Relaxed surfaces of Co4GaGe3 (R3)

Miller indices refer to the conventional cell with roughly a = 6.5 Å, c = 8.1 Å. A slab's termination, or an adsorbate's site, needn't be the most stable one. Unless it was free, the lattice is the bulk crystal's, which may come from another functional.

A (01-12) slab (12 Co, 3 Ga and 9 Ge atoms, net moment 9.3 μB), relaxed in r2SCAN with the first 12 atoms held:
24
Lattice="4.611 0 0 0 6.4874 0 0 0 23.4053" pbc="T T F"
Ge 3.433 4.339 5.675
Ge 4.564 2.041 6.298
Co 1.134 4.118 6.4
Co 2.276 1.705 7.108
Co 4.473 6.355 7.232
Ge 2.106 5.928 7.782
Co 3.468 3.996 8.045
Ga 1.264 3.244 8.592
Ge 3.571 1.65 9.037
Co 1.149 0.873 9.611
Ge 4.415 5.437 9.643
Co 2.207 4.863 10.37
Co 4.472 3.235 10.556
Co 3.463 0.77 11.265
Ge 2.041 2.629 11.271
Ga 1.242 0.008 11.875
Ge 3.533 4.879 12.251
Co 1.094 4.113 12.81
Ge 4.374 2.142 13.165
Co 2.119 1.753 13.673
Co 4.475 6.355 13.803
Co 3.348 3.997 14.42
Ge 2.15 6.046 14.571
Ga 1.033 3.719 15.216

A (01-12) slab (12 Co, 3 Ga and 9 Ge atoms, net moment 9.3 μB), relaxed in r2SCAN with the first 12 atoms held:
24
Lattice="4.611 0 0 0 6.4874 0 0 0 23.4053" pbc="T T F"
Ga 1.025 3.725 5.677
Ge 2.15 6.052 6.315
Co 3.341 3.987 6.454
Co 4.48 6.373 7.081
Co 2.113 1.755 7.233
Ge 4.367 2.148 7.756
Co 1.092 4.113 8.089
Ge 3.523 4.894 8.592
Ga 1.217 0 9.037
Co 3.435 0.752 9.653
Ge 2.045 2.644 9.653
Co 4.471 3.244 10.358
Co 2.224 4.876 10.558
Co 1.175 0.848 11.322
Ge 4.425 5.442 11.273
Ge 3.597 1.647 11.86
Ga 1.269 3.256 12.246
Co 3.473 3.989 12.852
Ge 2.123 5.931 13.139
Co 4.489 6.359 13.681
Co 2.273 1.72 13.772
Co 1.161 4.103 14.469
Ge 4.564 2.061 14.576
Ge 3.467 4.402 15.202

A (01-12) slab with F added as an adsorbate (24 Co, 1 F, 6 Ga and 18 Ge atoms, net moment 18.9 μB), relaxed in r2SCAN with the first 24 atoms held:
49
Lattice="4.611 6.4874 0 -4.611 6.4874 0 0 0 23.4053" pbc="T T F"
Ge -1.178 4.339 5.675
Ge -1.178 10.826 5.675
Ge -0.047 2.041 6.298
Ge -0.047 8.528 6.298
Co 1.134 4.118 6.4
Co 1.134 10.606 6.4
Co -2.335 8.193 7.108
Co 2.276 8.193 7.108
Co -0.138 6.355 7.232
Co 4.473 6.355 7.232
Ge -2.505 5.928 7.782
Ge 2.106 5.928 7.782
Co -1.143 3.996 8.045
Co -1.143 10.483 8.045
Ga 1.264 3.244 8.592
Ga 1.264 9.731 8.592
Ge -1.04 1.65 9.037
Ge -1.04 8.138 9.037
Ge -0.196 5.437 9.643
Co -3.462 7.36 9.611
Co 1.149 7.36 9.611
Ge -0.196 11.924 9.643
Co -2.404 4.863 10.37
Co 2.207 4.863 10.37
Co -0.137 3.233 10.578
Co -0.139 9.72 10.552
Co -1.152 7.254 11.258
Co 3.458 7.257 11.252
Ge -2.568 9.13 11.285
Ge 2.036 9.117 11.267
Ga -3.367 6.499 11.875
Ga 1.241 6.489 11.863
Ge -1.064 11.392 12.229
Ge -1.101 4.861 12.289
Co 1.099 10.608 12.82
Co 1.077 4.121 12.888
Ge -0.237 2.139 13.113
Ge -0.224 8.648 13.123
Co -2.455 8.164 13.604
Co 2.12 8.216 13.661
Co -0.163 6.403 13.763
Co 4.457 6.371 13.798
Co -1.194 10.53 14.378
Co -1.304 3.958 14.483
Ge 2.097 5.988 14.532
Ge -2.478 6.047 14.571
Ga 1.421 3.261 15.198
Ga 0.996 10.218 15.244
F -0.16 3.471 16.116

A (01-12) slab (24 Co, 6 Ga and 18 Ge atoms, net moment 18.6 μB), relaxed in r2SCAN with the first 24 atoms held:
48
Lattice="4.611 6.4874 0 -4.611 6.4874 0 0 0 23.4053" pbc="T T F"
Ge -1.178 4.339 5.675
Ge -1.178 10.826 5.675
Ge -0.047 2.041 6.298
Ge -0.047 8.528 6.298
Co 1.134 4.118 6.4
Co 1.134 10.606 6.4
Co -2.335 8.193 7.108
Co 2.276 8.193 7.108
Co -0.138 6.355 7.232
Co 4.473 6.355 7.232
Ge -2.505 5.928 7.782
Ge 2.106 5.928 7.782
Co -1.143 3.996 8.045
Co -1.143 10.483 8.045
Ga 1.264 3.244 8.592
Ga 1.264 9.731 8.592
Ge -1.04 1.65 9.037
Ge -1.04 8.138 9.037
Ge -0.196 5.437 9.643
Co -3.462 7.36 9.611
Co 1.149 7.36 9.611
Ge -0.196 11.924 9.643
Co -2.404 4.863 10.37
Co 2.207 4.863 10.37
Co -0.139 3.233 10.556
Co -0.139 9.721 10.555
Co -1.148 7.258 11.266
Co 3.462 7.259 11.266
Ge -2.568 9.117 11.273
Ge 2.041 9.118 11.273
Ga -3.367 6.499 11.877
Ga 1.244 6.499 11.877
Ge -1.08 4.882 12.252
Ge -1.08 11.37 12.253
Co 1.093 4.116 12.805
Co 1.091 10.604 12.807
Ge -0.235 2.146 13.168
Ge -0.236 8.632 13.169
Co -2.491 8.241 13.675
Co 2.121 8.244 13.675
Co -0.135 6.355 13.807
Co 4.475 6.358 13.804
Co -1.262 4.004 14.416
Co -1.26 10.491 14.418
Ge -2.462 6.049 14.574
Ge 2.155 6.053 14.573
Ga 1.036 3.727 15.211
Ga 1.038 10.203 15.211
